Relaxed crystal structures

Li2BeF4 (R-3), relaxed in r2SCAN:
{"group": "R-3", "cell": {"a": 13.256, "c": 8.857}, "sites": [["Be", "18f", 0.1964, 0.9844, 0.7504], ["Li", "18f", 0.1938, 0.9791, 0.4183], ["Li", "18f", 0.1912, 0.9834, 0.085], ["F", "18f", 0.2156, 0.1103, 0.7482], ["F", "18f", 0.3181, 0.9946, 0.7509], ["F", "18f", 0.1285, 0.9237, 0.8963], ["F", "18f", 0.1273, 0.9175, 0.6067]]}

Be(BF4)2 (Cc), relaxed in r2SCAN:
{"group": "Cc", "cell": {"a": 8.71, "b": 8.408, "c": 8.16, "beta": 113.76}, "sites": [["Be", "4a", 0, 0.1768, 0], ["B", "4a", 0.0624, 0.1177, 0.6917], ["B", "4a", 0.1716, 0.3895, 0.2888], ["F", "4a", 0.0623, 0.3762, 0.3637], ["F", "4a", 0.093, 0.112, 0.8854], ["F", "4a", 0.0971, 0.3257, 0.1034], ["F", "4a", 0.2074, 0.1325, 0.6754], ["F", "4a", 0.2385, 0.468, 0.7846], ["F", "4a", 0.3147, 0.2758, 0.3803], ["F", "4a", 0.4382, 0.2797, 0.1095], ["F", "4a", 0.4982, 0.4512, 0.6367]]}

Be2(BF4)F3 (Imm2), relaxed in r2SCAN:
{"group": "Imm2", "cell": {"a": 12.723, "b": 13.213, "c": 7.562}, "sites": [["Be", "8e", 0.1125, 0.107, 0.157], ["Be", "8e", 0.112, 0.1074, 0.7509], ["B", "8e", 0.1971, 0.2963, 0.2063], ["F", "4d", 0, 0.1324, 0.2213], ["F", "4d", 0, 0.1321, 0.6857], ["F", "4c", 0.1431, 0, 0.2206], ["F", "4c", 0.1434, 0, 0.6883], ["F", "8e", 0.1146, 0.1103, 0.9539], ["F", "8e", 0.1925, 0.1854, 0.2379], ["F", "8e", 0.1895, 0.1879, 0.6698], ["F", "8e", 0.1721, 0.3447, 0.3562], ["F", "8e", 0.1419, 0.3175, 0.0601]]}

Be5(BF4)2F8 (P-4), relaxed in r2SCAN:
{"group": "P-4", "cell": {"a": 8.526, "c": 6.112}, "sites": [["Be", "1a", 0, 0, 0], ["Be", "4h", 0.1999, 0.0406, 0.3786], ["B", "2g", 0, 0.5, 0.7772], ["F", "4h", 0.1332, 0.0633, 0.1476], ["F", "4h", 0.1611, 0.8735, 0.4624], ["F", "4h", 0.383, 0.0671, 0.3764], ["F", "4h", 0.432, 0.8836, 0.1101]]}

Be5(BF4)2F8 (C2), relaxed in r2SCAN:
{"group": "C2", "cell": {"a": 7.899, "b": 4.763, "c": 13.773, "beta": 99.32}, "sites": [["Be", "2a", 0, 0.466, 0], ["Be", "4c", 0.2691, 0.7486, 0.1267], ["Be", "4c", 0.8518, 0.7535, 0.2534], ["B", "4c", 0.1033, 0.4416, 0.3789], ["F", "4c", 0.8627, 0.2815, 0.0365], ["F", "4c", 0.0841, 0.65, 0.0873], ["F", "4c", 0.2623, 0.0295, 0.1818], ["F", "4c", 0.8654, 0.0258, 0.1962], ["F", "4c", 0.0382, 0.6484, 0.2972], ["F", "4c", 0.2439, 0.2991, 0.3382], ["F", "4c", 0.9777, 0.2549, 0.3827], ["F", "4c", 0.1663, 0.5865, 0.4585]]}

Be5(BF4)2F8 (C2), relaxed in r2SCAN:
{"group": "C2", "cell": {"a": 6.856, "b": 6.65, "c": 12.177, "beta": 88.14}, "sites": [["Be", "2a", 0, 0.32, 0], ["Be", "4c", 0.692, 0.5168, 0.1353], ["Be", "4c", -0.0211, 0.7168, 0.2724], ["B", "4c", 0.3197, 0.5721, 0.3844], ["F", "4c", 0.0558, 0.1869, 0.0981], ["F", "4c", 0.8143, 0.5865, 0.2321], ["F", "4c", 0.8984, 0.868, 0.3625], ["F", "4c", 0.8251, 0.4549, 0.0358], ["F", "4c", 0.0703, 0.8324, 0.1747], ["F", "4c", 0.1335, 0.572, 0.3249], ["F", "4c", 0.28, 0.5882, 0.4921], ["F", "4c", 0.4389, 0.708, 0.3358]]}
